Relaxed structures from a DFT study of H on C's site in B4C (Cm)

They can include metastable forms and reference structures, such as a clean host or a free molecule. Learned potentials proposed many of the starting structures, and made any amorphous part.

A periodic cell (B96C23H, charge +1), relaxed in r2SCAN:
120
Lattice="-4.8622 0 8.8409 -8.7521 -5.594 -0.0004 8.7521 -5.594 0.0004" pbc="T T T"
B 4.385 -8.381 0
B 0 -5.592 0.001
B 4.381 -2.805 0.009
B 0.887 -9.735 0.488
B -3.506 -6.951 0.513
B 0.871 -7.027 0.525
B 5.248 -6.946 0.524
B -3.5 -4.232 0.51
B 0.866 -4.158 0.528
B 5.255 -4.234 0.527
B 0.877 -1.445 0.499
B -1.998 -9.269 1.341
B -1.996 -7.477 1.343
B -6.363 -6.501 1.325
B 2.376 -6.495 1.346
B -6.356 -4.689 1.316
B 2.381 -4.694 1.343
B -1.994 -3.704 1.339
B -2.002 -1.907 1.333
B -0.575 -10.244 1.374
B -4.942 -7.487 1.429
B 3.805 -7.471 1.431
B -0.571 -6.497 1.435
B -0.571 -4.686 1.436
B -4.938 -3.697 1.424
B 3.809 -3.712 1.439
B -0.581 -0.922 1.387
B 0.97 -9.724 2.24
B -3.437 -6.958 2.267
B 0.938 -7.018 2.279
B 5.323 -6.968 2.278
B -3.433 -4.224 2.263
B 0.944 -4.174 2.277
B 5.333 -4.211 2.275
B 0.961 -1.447 2.251
B -8.621 -5.57 2.621
B -2.56 -8.368 2.794
B -6.906 -5.588 2.776
B 1.833 -5.595 2.79
B -2.562 -2.808 2.788
B -4.355 -8.386 2.905
B 0.027 -5.598 2.913
B -4.352 -2.8 2.898
C 1.041 -8.392 3.106
C -3.304 -5.59 3.098
C 5.533 -5.587 3.09
C 1.063 -2.791 3.102
B -0.298 -8.448 3.647
B -4.643 -5.596 3.578
B 4.173 -5.599 3.558
B -0.284 -2.856 3.568
C -1.649 -8.339 4.094
C -5.989 -5.595 4.076
C 2.817 -5.59 4.057
C -1.624 -2.836 4.077
B -2.44 -11.125 4.437
C -5.079 -8.384 4.393
B 1.944 -8.387 4.406
B -2.439 -5.591 4.424
C -0.702 -5.59 4.401
C -5.079 -2.8 4.379
B 1.944 -2.8 4.421
H -9.25 -6.444 4.654
B -5.943 -6.953 4.947
B -1.567 -7.008 4.946
B 2.828 -6.949 4.924
B -5.936 -4.234 4.934
B 2.829 -4.237 4.933
B -1.585 -9.683 4.971
B -1.565 -4.178 4.954
B -1.57 -1.558 5.016
B -4.419 -1.908 5.731
B -4.439 -9.28 5.763
B -4.429 -7.484 5.762
B 1.379 -7.473 5.836
B -0.05 -6.49 5.763
B -0.051 -4.695 5.769
B -8.858 -4.591 5.779
B -7.372 -3.698 5.838
B -4.425 -3.704 5.756
B 1.379 -3.717 5.849
B -2.98 -0.909 5.828
B -3.003 -10.219 5.871
B -7.36 -7.509 5.877
B -8.812 -6.627 5.871
B -3.006 -6.496 5.86
B -3.005 -4.687 5.859
B -1.54 -9.73 6.699
B -5.859 -6.965 6.698
B -1.486 -7.009 6.695
B 2.9 -6.966 6.672
B -5.86 -4.222 6.683
B -1.488 -4.174 6.703
B 2.891 -4.221 6.685
B -1.522 -1.445 6.745
B -4.984 -8.385 7.209
B -9.363 -5.58 7.181
B -0.611 -5.592 7.216
B -4.983 -2.797 7.195
B -6.772 -8.4 7.334
B -11.159 -5.589 7.318
B -2.409 -5.594 7.332
B -6.778 -2.793 7.314
C -1.337 -8.373 7.531
C -5.73 -5.589 7.518
C 3.02 -5.598 7.497
C -1.37 -2.819 7.555
B -2.684 -8.366 7.984
B -7.073 -5.59 7.99
B 1.674 -5.592 7.972
B -2.709 -2.83 8.021
C -4.027 -8.377 8.487
C -8.419 -5.591 8.482
C 0.344 -5.589 8.503
C -4.056 -2.802 8.494
C -7.506 -8.389 8.814
C -11.883 -5.592 8.809
C -3.132 -5.59 8.818
B 3.891 -5.593 8.803
C -7.5 -2.79 8.809

A periodic cell (B96C23H, charge -1), relaxed in r2SCAN:
120
Lattice="-4.8622 0 8.8409 -8.7521 -5.594 -0.0004 8.7521 -5.594 0.0004" pbc="T T T"
B 4.383 -8.378 0.019
B -0.009 -5.593 0.015
B 4.384 -2.817 0.023
B 0.887 -9.747 0.475
B -3.503 -6.96 0.527
B 0.862 -7.033 0.537
B 5.251 -6.947 0.543
B -3.501 -4.233 0.524
B 0.858 -4.152 0.542
B 5.259 -4.243 0.545
B 0.888 -1.447 0.477
B -0.549 -10.273 1.346
B -1.981 -9.292 1.347
B -6.358 -6.508 1.312
B -6.357 -4.691 1.307
B -1.984 -1.902 1.341
B -0.549 -0.918 1.349
B -4.941 -7.494 1.429
B -1.994 -7.491 1.356
B 3.804 -7.467 1.449
B -0.577 -6.5 1.446
B 2.362 -6.498 1.365
B -0.578 -4.686 1.447
B 2.362 -4.688 1.368
B -4.942 -3.699 1.428
B -1.996 -3.702 1.356
B 3.81 -3.723 1.455
B 0.961 -9.761 2.213
B 0.963 -1.431 2.216
B -3.438 -6.969 2.276
B 0.915 -7.033 2.299
B 5.332 -6.966 2.299
B -3.437 -4.223 2.273
B 5.341 -4.226 2.299
B 0.909 -4.149 2.309
B -8.673 -5.596 2.689
B -6.92 -5.596 2.731
B -2.558 -8.38 2.807
B 1.816 -5.593 2.802
B -2.562 -2.808 2.804
B -4.355 -8.394 2.909
B 0.013 -5.594 2.922
B -4.357 -2.801 2.905
C 1.01 -8.425 3.108
C -3.316 -5.596 3.107
C 5.555 -5.595 3.145
C 1.002 -2.76 3.122
B -4.662 -5.598 3.574
B 4.191 -5.604 3.594
B -0.312 -8.557 3.704
H -9.224 -5.595 3.682
B -0.316 -2.585 3.745
C -1.668 -8.347 4.117
C -6.008 -5.598 4.06
C 2.816 -5.595 4.062
C -1.679 -2.843 4.111
C -5.089 -8.384 4.393
B 1.924 -8.405 4.405
B -2.45 -5.594 4.436
C -0.715 -5.592 4.409
C -5.092 -2.808 4.387
B 1.929 -2.79 4.408
B -11.113 -5.585 4.499
B 2.812 -6.962 4.927
B -5.96 -6.949 4.942
B -5.959 -4.245 4.936
B 2.817 -4.231 4.93
B -1.595 -9.669 5.037
B -1.576 -7.013 4.955
B -1.581 -4.173 4.956
B -1.574 -1.528 5.039
B -4.445 -9.284 5.765
B -4.445 -7.484 5.766
B 1.361 -7.485 5.837
B -8.89 -6.61 5.798
B -0.065 -6.494 5.768
B -0.066 -4.696 5.768
B -8.905 -4.608 5.79
B -4.447 -3.712 5.762
B 1.364 -3.709 5.842
B -4.442 -1.912 5.753
B -3.006 -10.233 5.884
B -7.396 -7.485 5.862
B -3.016 -6.499 5.872
B -3.018 -4.692 5.871
B -7.402 -3.714 5.851
B -2.997 -0.953 5.872
B -5.879 -6.965 6.696
B -1.494 -7.011 6.708
B 2.875 -6.976 6.673
B -5.88 -4.227 6.688
B -1.498 -4.18 6.71
B 2.875 -4.218 6.677
B -1.551 -9.739 6.75
B -1.548 -1.456 6.76
B -5.002 -8.385 7.206
B -9.368 -5.599 7.192
B -0.617 -5.595 7.222
B -5.004 -2.806 7.201
B -6.791 -8.399 7.328
B -11.164 -5.599 7.337
B -2.419 -5.597 7.344
B -6.796 -2.799 7.319
C -5.741 -5.593 7.528
C 3.012 -5.598 7.482
C -1.35 -8.36 7.564
C -1.357 -2.837 7.571
B -2.698 -8.386 7.996
B -7.09 -5.598 7.986
B 1.679 -5.596 7.99
B -2.705 -2.807 7.999
C -4.043 -8.373 8.48
C -8.425 -5.599 8.5
C 0.345 -5.594 8.51
C -4.052 -2.816 8.478
C -7.507 -8.395 8.825
C -11.878 -5.597 8.784
C -3.14 -5.592 8.835
B 3.905 -5.598 8.781
C -7.508 -2.797 8.822

A periodic cell (B96C23H, charge -1, atomic moments summing to 1.3 μB), relaxed in r2SCAN:
120
Lattice="-4.8622 0 8.8409 -8.7521 -5.594 -0.0004 8.7521 -5.594 0.0004" pbc="T T T"
B -0.013 -5.596 0.009
B -4.37 -2.79 0.014
B 4.384 -2.81 0.015
B 0.891 -9.747 0.477
B -3.498 -6.962 0.541
B 0.867 -7.032 0.53
B 5.251 -6.952 0.539
B -3.496 -4.23 0.54
B 0.865 -4.158 0.53
B 5.255 -4.241 0.538
B 0.892 -1.445 0.477
B -1.982 -9.297 1.342
B -6.352 -6.502 1.314
B -6.351 -4.693 1.31
B -1.984 -1.898 1.341
B -0.547 -10.275 1.35
B -4.938 -7.492 1.43
B -1.989 -7.497 1.357
B 3.807 -7.477 1.442
B -0.573 -6.502 1.443
B 2.373 -6.499 1.356
B -0.573 -4.687 1.441
B 2.374 -4.694 1.354
B -4.938 -3.699 1.431
B -1.991 -3.697 1.361
B 3.809 -3.714 1.446
B -0.548 -0.914 1.353
B 0.968 -9.762 2.212
B 0.967 -1.427 2.214
B -3.429 -6.977 2.285
B 0.931 -7.025 2.286
B 5.327 -6.964 2.288
B -3.429 -4.216 2.284
B 0.929 -4.163 2.288
B 5.332 -4.229 2.287
B -8.669 -5.593 2.702
B -6.917 -5.595 2.735
B -2.548 -8.401 2.804
B 1.822 -5.594 2.798
B -2.551 -2.791 2.805
B -4.353 -8.397 2.909
B 0.022 -5.595 2.913
B -4.355 -2.795 2.908
C 1.038 -8.414 3.093
C -3.311 -5.597 3.108
C 5.469 -5.597 3.111
C 1.035 -2.776 3.096
B -0.29 -8.508 3.639
B -4.657 -5.596 3.577
B 4.139 -5.599 3.619
H -9.22 -5.583 3.698
B -0.29 -2.671 3.654
C -1.637 -8.406 4.117
C -6.004 -5.595 4.063
C 2.777 -5.595 4.09
C -1.641 -2.789 4.117
C -5.092 -8.389 4.395
B 1.919 -8.406 4.416
B -2.44 -5.598 4.431
C -0.711 -5.595 4.4
C -5.093 -2.802 4.396
B 1.921 -2.787 4.416
B 6.269 -5.598 4.498
B 2.797 -6.964 4.945
B -5.963 -6.949 4.941
B -5.961 -4.242 4.94
B 2.8 -4.228 4.944
B -1.621 -9.745 5.019
B -1.565 -7.035 4.953
B -1.569 -4.158 4.952
B -1.617 -1.447 5.017
B -4.452 -9.281 5.777
B -4.448 -7.484 5.762
B -8.849 -6.501 5.84
B -0.063 -6.497 5.769
B -8.847 -4.693 5.846
B -0.063 -4.697 5.766
B -4.448 -3.71 5.764
B -4.453 -1.913 5.775
B -3.047 -10.274 5.892
B -7.41 -7.475 5.865
B 1.356 -7.49 5.851
B -3.011 -6.504 5.863
B -3.013 -4.688 5.861
B -7.41 -3.715 5.868
B 1.357 -3.701 5.853
B -3.046 -0.919 5.894
B -1.506 -9.758 6.737
B -5.884 -6.963 6.692
B -1.492 -7.016 6.704
B 2.868 -6.978 6.687
B -5.883 -4.227 6.691
B -1.494 -4.176 6.705
B 2.87 -4.214 6.686
B -1.508 -1.435 6.735
B -5.007 -8.38 7.209
B -0.617 -5.595 7.218
B -5.008 -2.809 7.209
B -6.795 -8.392 7.329
B -11.173 -5.598 7.343
B -9.386 -5.596 7.258
B -2.414 -5.596 7.335
B -6.796 -2.801 7.328
C -1.352 -8.372 7.549
C -5.751 -5.595 7.528
C 3.01 -5.596 7.49
C -1.35 -2.82 7.549
B -2.701 -8.39 7.984
B -7.1 -5.596 7.993
B 1.678 -5.596 7.995
B -2.7 -2.799 7.98
C -4.043 -8.373 8.479
C -8.423 -5.596 8.538
C 0.34 -5.595 8.506
C -4.042 -2.815 8.479
C -7.507 -8.392 8.824
C -11.874 -5.595 8.79
C -3.139 -5.595 8.824
B 3.908 -5.597 8.785
C -7.507 -2.799 8.825

A periodic cell (B96C23H, charge -3), relaxed in r2SCAN:
120
Lattice="-4.8622 0 8.8409 -8.7521 -5.594 -0.0004 8.7521 -5.594 0.0004" pbc="T T T"
B -0.003 -5.596 0.038
C 1.722 -5.595 0.021
B 0.903 -9.744 0.475
B -3.502 -6.954 0.514
B 5.248 -6.959 0.529
B -3.498 -4.236 0.514
B 5.251 -4.231 0.528
B 0.907 -1.446 0.474
B 0.864 -7.038 0.57
B 0.862 -4.151 0.569
B -0.541 -10.272 1.326
B -1.982 -9.284 1.332
B -1.993 -7.488 1.349
B -6.351 -6.501 1.312
B -6.351 -4.693 1.308
B -1.982 -1.909 1.33
B -0.539 -0.919 1.328
B -4.939 -7.485 1.416
B 3.801 -7.487 1.437
B 2.359 -6.508 1.402
B 2.359 -4.684 1.4
B -4.938 -3.705 1.418
B -1.993 -3.705 1.353
B 3.803 -3.703 1.441
B -0.577 -6.503 1.465
B -0.577 -4.686 1.461
B 0.968 -9.759 2.221
B 0.97 -1.431 2.221
B -3.436 -6.973 2.269
B 5.327 -6.97 2.264
B -3.432 -4.218 2.269
B 5.33 -4.221 2.263
B 0.886 -7.065 2.356
B 0.884 -4.124 2.357
B -8.68 -5.596 2.669
B -6.923 -5.595 2.73
B -2.54 -8.386 2.795
B 1.822 -5.594 2.838
B -2.541 -2.802 2.795
B -4.348 -8.396 2.894
B 0.013 -5.596 2.94
B -4.349 -2.797 2.894
C 5.431 -5.595 3.03
C -3.317 -5.596 3.105
C 0.962 -8.47 3.171
C 0.962 -2.721 3.171
H -9.298 -5.598 3.628
B -4.662 -5.596 3.577
B 4.208 -5.596 3.739
B -0.318 -8.872 3.934
B -0.32 -2.322 3.932
C -1.688 -8.364 4.113
C -6.006 -5.596 4.067
C 2.798 -5.596 4.125
C -1.69 -2.827 4.113
B -6.821 -8.375 4.417
C -5.083 -8.389 4.397
B -2.444 -5.596 4.439
C -0.718 -5.595 4.413
B -6.821 -2.819 4.417
C -5.082 -2.801 4.397
B 6.238 -5.597 4.452
B -1.63 -9.76 4.936
B -5.952 -6.955 4.948
B -1.577 -7.039 4.944
B -5.95 -4.239 4.947
B -1.58 -4.154 4.946
B -1.627 -1.431 4.936
B 2.801 -6.967 4.958
B 2.804 -4.225 4.958
B -8.812 -6.515 5.689
B -8.815 -4.679 5.684
B -4.442 -9.277 5.786
B -4.44 -7.482 5.769
B -0.068 -6.501 5.765
B -0.067 -4.694 5.764
B -4.441 -3.713 5.771
B -4.443 -1.918 5.783
B -3.045 -10.275 5.859
B -7.394 -7.488 5.887
B 1.367 -7.49 5.861
B -3.011 -6.497 5.876
B -3.012 -4.693 5.875
B -7.395 -3.703 5.885
B 1.367 -3.7 5.863
B -3.046 -0.916 5.86
B -1.472 -9.76 6.663
B -5.873 -6.963 6.702
B -1.495 -7.016 6.702
B 2.878 -6.984 6.694
B -5.874 -4.228 6.703
B -1.495 -4.177 6.703
B 2.88 -4.209 6.693
B -1.472 -1.433 6.663
B -4.997 -8.378 7.218
B -9.363 -5.594 7.161
B -0.617 -5.596 7.214
B -4.997 -2.814 7.218
B -6.782 -8.392 7.335
B -11.156 -5.597 7.292
B -6.783 -2.801 7.334
B -2.413 -5.597 7.355
C -1.349 -8.388 7.525
C -5.733 -5.596 7.545
C 3.02 -5.597 7.488
C -1.344 -2.806 7.524
B -2.693 -8.394 7.967
B -7.092 -5.6 7.975
B 1.688 -5.594 7.995
B -2.69 -2.793 7.962
C -4.027 -8.363 8.487
C -8.426 -5.594 8.483
C 0.347 -5.594 8.499
C -4.024 -2.824 8.485
C -7.508 -8.384 8.817
B -0.488 -8.391 8.84
C -11.849 -5.594 8.77
C -7.509 -2.804 8.816
B -0.487 -2.803 8.84
B -4.824 -0.003 8.773

A periodic cell (B96C23H, charge -2, atomic moments summing to 0.6 μB), relaxed in r2SCAN:
120
Lattice="-4.8622 0 8.8409 -8.7521 -5.594 -0.0004 8.7521 -5.594 0.0004" pbc="T T T"
B 4.377 -8.385 0.008
B -0.007 -5.595 0.029
C 1.721 -5.593 0.014
B 4.378 -2.809 0.009
B 0.897 -9.745 0.476
B -3.502 -6.958 0.52
B 5.25 -6.954 0.535
B -3.5 -4.234 0.518
B 5.254 -4.237 0.535
B 0.9 -1.447 0.476
B 0.859 -7.037 0.558
B 0.856 -4.15 0.56
B -0.544 -10.272 1.335
B -1.982 -9.29 1.338
B -6.354 -6.504 1.313
B -6.353 -4.692 1.309
B -1.983 -1.905 1.335
B -0.543 -0.918 1.337
B -4.941 -7.489 1.421
B -1.995 -7.492 1.352
B 3.8 -7.477 1.441
B 2.353 -6.504 1.391
B 2.352 -4.685 1.391
B -4.941 -3.701 1.422
B -1.996 -3.702 1.354
B 3.802 -3.712 1.445
B -0.582 -6.503 1.457
B -0.583 -4.685 1.455
B 0.965 -9.76 2.22
B 0.967 -1.432 2.221
B 0.888 -7.054 2.335
B -3.438 -6.972 2.272
B 5.327 -6.968 2.28
B -3.436 -4.221 2.27
B 5.331 -4.224 2.279
B 0.883 -4.131 2.34
B -8.677 -5.596 2.675
B -6.921 -5.595 2.731
B -2.552 -8.384 2.8
B 1.796 -5.593 2.823
B -2.552 -2.805 2.799
B -4.353 -8.395 2.898
B 0.001 -5.595 2.932
B -4.354 -2.798 2.896
C 0.975 -8.452 3.149
C -3.317 -5.596 3.106
C 5.473 -5.596 3.097
C 0.97 -2.735 3.157
H -9.267 -5.594 3.647
B -4.663 -5.597 3.575
B 4.147 -5.599 3.619
B -0.321 -8.752 3.856
B -0.323 -2.412 3.878
C -1.69 -8.348 4.114
C -6.006 -5.597 4.065
C 2.784 -5.595 4.093
C -1.693 -2.843 4.112
B -6.82 -8.377 4.411
C -5.083 -8.386 4.392
B -2.448 -5.596 4.439
C -0.718 -5.594 4.414
B -6.821 -2.818 4.411
C -5.083 -2.804 4.39
B -11.195 -5.596 4.467
B -5.952 -6.953 4.945
B 2.808 -6.968 4.94
B -5.949 -4.241 4.943
B 2.812 -4.225 4.941
B -1.592 -9.712 4.977
B -1.577 -7.025 4.952
B -1.58 -4.166 4.952
B -1.592 -1.483 4.978
B -8.841 -6.558 5.731
B -8.845 -4.645 5.73
B -4.435 -9.283 5.769
B -4.439 -7.484 5.767
B 1.367 -7.489 5.849
B -0.065 -6.499 5.77
B -0.065 -4.695 5.768
B -4.439 -3.71 5.767
B -4.436 -1.912 5.764
B -3.01 -10.26 5.862
B -7.387 -7.487 5.876
B -3.013 -6.498 5.877
B -3.014 -4.694 5.875
B -7.389 -3.708 5.873
B 1.369 -3.704 5.852
B -3.011 -0.928 5.863
B -1.498 -9.75 6.703
B -5.871 -6.966 6.7
B -1.495 -7.013 6.707
B 2.881 -6.978 6.681
B -5.871 -4.226 6.697
B -1.497 -4.179 6.708
B 2.883 -4.215 6.682
B -1.498 -1.443 6.707
B -4.994 -8.384 7.21
B -9.357 -5.594 7.176
B -0.617 -5.596 7.22
B -4.995 -2.807 7.208
B -6.782 -8.398 7.331
B -11.145 -5.597 7.313
B -6.784 -2.798 7.327
B -2.418 -5.597 7.353
C -1.35 -8.376 7.542
C -5.733 -5.595 7.536
C 3.019 -5.597 7.483
C -1.349 -2.819 7.543
B -2.695 -8.386 7.983
B -7.087 -5.599 7.98
B 1.686 -5.595 7.992
B -2.696 -2.802 7.98
C -4.034 -8.368 8.485
C -8.421 -5.597 8.492
C 0.348 -5.594 8.505
C -4.035 -2.82 8.482
C -7.507 -8.39 8.82
C -11.859 -5.595 8.776
C -7.508 -2.801 8.818
B -4.833 -0.003 8.776

A periodic cell (B96C23H, atomic moments summing to 0.7 μB), relaxed in r2SCAN:
120
Lattice="-4.8622 0 8.8409 -8.7521 -5.594 -0.0004 8.7521 -5.594 0.0004" pbc="T T T"
B -0.011 -5.596 0.006
B -4.366 -2.784 0.021
B 4.387 -2.817 0.025
B 0.885 -9.745 0.477
B -3.499 -6.964 0.539
B 0.863 -7.032 0.528
B 5.252 -6.946 0.542
B -3.497 -4.228 0.537
B 0.861 -4.159 0.527
B 5.258 -4.246 0.542
B 0.885 -1.447 0.476
B -1.978 -9.298 1.342
B -6.354 -6.507 1.313
B -6.354 -4.691 1.31
B 2.373 -4.696 1.348
B -1.982 -1.897 1.34
B -0.549 -10.275 1.353
B -4.938 -7.495 1.436
B -1.988 -7.496 1.355
B 3.808 -7.468 1.448
B -0.573 -6.501 1.443
B 2.371 -6.498 1.35
B -0.573 -4.688 1.441
B -4.938 -3.697 1.434
B -1.991 -3.698 1.358
B -0.55 -0.915 1.354
B 3.812 -3.724 1.454
B 0.964 -9.763 2.211
B 0.965 -1.429 2.211
B -3.427 -6.973 2.284
B 0.933 -7.022 2.281
B 5.332 -6.965 2.299
B -3.429 -4.219 2.282
B 0.932 -4.167 2.282
B 5.342 -4.228 2.297
B -8.67 -5.596 2.702
B -6.917 -5.596 2.733
B -2.547 -8.393 2.806
B 1.825 -5.594 2.791
B -2.553 -2.797 2.807
B -4.351 -8.395 2.914
B 0.024 -5.595 2.914
B -4.354 -2.8 2.912
C 1.04 -8.412 3.082
C -3.309 -5.597 3.107
C 5.545 -5.595 3.143
C 1.041 -2.78 3.086
B -0.29 -8.474 3.615
B -4.657 -5.596 3.573
B 4.175 -5.605 3.578
B -0.288 -2.708 3.624
H -9.216 -5.589 3.698
C -1.632 -8.394 4.119
C -6.004 -5.595 4.057
C 2.809 -5.595 4.061
C -1.635 -2.795 4.114
C -5.093 -8.384 4.39
B 1.92 -8.402 4.404
B -2.443 -5.597 4.431
C -0.711 -5.595 4.402
C -5.094 -2.807 4.389
B 1.921 -2.792 4.406
B -11.193 -5.59 4.518
B 2.807 -6.961 4.928
B -5.964 -6.946 4.934
B -5.961 -4.245 4.932
B 2.81 -4.232 4.928
B -1.564 -7.025 4.955
B -1.568 -4.165 4.954
B -1.63 -9.682 5.06
B -1.615 -1.51 5.063
B -4.456 -9.276 5.765
B -7.408 -7.477 5.847
B -4.449 -7.481 5.759
B 1.357 -7.484 5.836
B -0.061 -6.494 5.77
B -0.062 -4.697 5.767
B -7.408 -3.712 5.846
B -4.449 -3.713 5.76
B 1.357 -3.706 5.84
B -4.455 -1.918 5.761
B -3.038 -10.254 5.909
B -8.889 -6.559 5.861
B -3.012 -6.502 5.862
B -3.014 -4.688 5.859
B -8.891 -4.64 5.866
B -3.033 -0.935 5.902
B -5.886 -6.959 6.688
B -1.492 -7.012 6.708
B 2.868 -6.974 6.676
B -5.885 -4.23 6.684
B -1.495 -4.177 6.707
B 2.869 -4.217 6.676
B -1.545 -9.746 6.774
B -1.546 -1.444 6.779
B -5.008 -8.379 7.202
B -0.616 -5.593 7.221
B -5.01 -2.809 7.202
B -6.798 -8.393 7.325
B -9.389 -5.596 7.252
B -2.416 -5.595 7.335
B -6.801 -2.8 7.32
B -11.18 -5.597 7.358
C -5.749 -5.593 7.524
C 3.007 -5.596 7.483
C -1.356 -8.361 7.567
C -1.359 -2.829 7.57
B -2.705 -8.371 8.007
B -7.09 -5.595 8.003
B 1.676 -5.596 7.992
B -2.709 -2.822 8.007
C -4.053 -8.374 8.478
C -8.423 -5.598 8.528
C 0.341 -5.595 8.51
C -4.056 -2.816 8.478
C -7.507 -8.397 8.822
C -11.886 -5.595 8.793
C -3.14 -5.596 8.82
B 3.9 -5.597 8.783
C -7.506 -2.795 8.824

A periodic cell (B96C23H, charge +3), relaxed in r2SCAN:
120
Lattice="-4.8622 0 8.8409 -8.7521 -5.594 -0.0004 8.7521 -5.594 0.0004" pbc="T T T"
B -4.366 -2.792 -0.001
B 0.889 -9.734 0.488
B -3.497 -6.961 0.53
B 0.869 -7.027 0.521
B 5.246 -6.947 0.512
B -3.497 -4.228 0.533
B 0.866 -4.165 0.522
B 5.255 -4.243 0.508
B 0.893 -1.457 0.485
B -1.988 -9.282 1.319
B -1.985 -7.489 1.344
B -6.348 -6.508 1.323
B 2.377 -6.497 1.336
B -6.349 -4.688 1.317
B 2.379 -4.7 1.332
B -1.995 -1.908 1.324
B -0.573 -10.256 1.367
B -4.933 -7.495 1.432
B 3.799 -7.469 1.426
B -0.567 -6.5 1.434
B -0.568 -4.689 1.434
B -4.937 -3.691 1.436
B -1.991 -3.703 1.35
B 3.804 -3.725 1.419
B -0.574 -0.936 1.367
B 0.976 -9.727 2.238
B 0.978 -1.464 2.236
B -3.425 -6.965 2.272
B 0.945 -7.014 2.27
B 5.313 -6.972 2.274
B -3.429 -4.226 2.274
B 0.946 -4.176 2.271
B 5.332 -4.22 2.265
B -8.588 -5.596 2.572
B -2.557 -8.385 2.779
B -6.892 -5.594 2.771
B 1.838 -5.596 2.783
B -2.563 -2.805 2.787
B -4.351 -8.389 2.905
B 0.035 -5.596 2.905
B -4.354 -2.801 2.911
C 1.057 -8.39 3.097
C -3.302 -5.597 3.097
C 5.582 -5.588 3.07
C 1.06 -2.8 3.095
B 4.184 -5.618 3.49
B -0.278 -8.397 3.605
B -4.643 -5.593 3.582
B -0.275 -2.792 3.604
C 2.841 -5.597 4.04
C -1.642 -8.413 4.082
C -5.99 -5.591 4.076
C -1.638 -2.779 4.08
C -5.078 -8.383 4.381
B 1.942 -8.388 4.41
B -2.432 -5.598 4.411
C -0.697 -5.594 4.385
C -5.081 -2.806 4.387
B 1.945 -2.804 4.407
B 6.096 -5.584 4.497
B -5.941 -6.952 4.936
B -1.547 -7.014 4.95
B 2.826 -6.95 4.92
H -8.763 -5.591 4.861
B -5.94 -4.237 4.938
B -1.552 -4.176 4.949
B 2.833 -4.243 4.914
B -1.782 -9.598 5.04
B -1.744 -1.585 5.039
B -4.452 -9.256 5.752
B -7.368 -7.505 5.845
B -4.428 -7.476 5.756
B 1.38 -7.467 5.838
B -2.998 -6.5 5.848
B -0.044 -6.493 5.762
B -3.001 -4.688 5.846
B -0.045 -4.697 5.759
B -4.429 -3.713 5.758
B 1.382 -3.72 5.836
B -4.454 -1.933 5.755
B -3.058 -10.282 5.929
B -8.786 -6.518 5.856
B -8.768 -4.672 5.879
B -7.364 -3.677 5.857
B -3.057 -0.915 5.913
B -1.476 -9.755 6.726
B -5.863 -6.959 6.69
B -1.481 -7.012 6.696
B 2.891 -6.963 6.679
B -5.86 -4.226 6.69
B -1.483 -4.176 6.696
B 2.893 -4.226 6.674
B -1.482 -1.42 6.734
B -4.987 -8.38 7.205
B -0.606 -5.594 7.212
B -4.989 -2.805 7.207
B -6.778 -8.4 7.324
B -9.356 -5.592 7.257
B -2.404 -5.595 7.328
B -6.779 -2.787 7.326
B -11.145 -5.591 7.357
C -1.35 -8.385 7.528
C -5.739 -5.592 7.517
C 3.027 -5.593 7.492
C -1.348 -2.795 7.523
B -2.695 -8.338 8.008
B -7.069 -5.589 8.026
B 1.68 -5.598 7.967
B -2.697 -2.85 7.996
C -4.04 -8.378 8.487
C -8.414 -5.592 8.53
C 0.348 -5.596 8.494
C -4.038 -2.814 8.487
B -9.22 -8.399 8.833
C -7.501 -8.395 8.806
C -11.876 -5.593 8.817
B -4.864 -5.596 8.836
C -3.134 -5.595 8.81
B 3.9 -5.598 8.794
C -7.505 -2.79 8.813
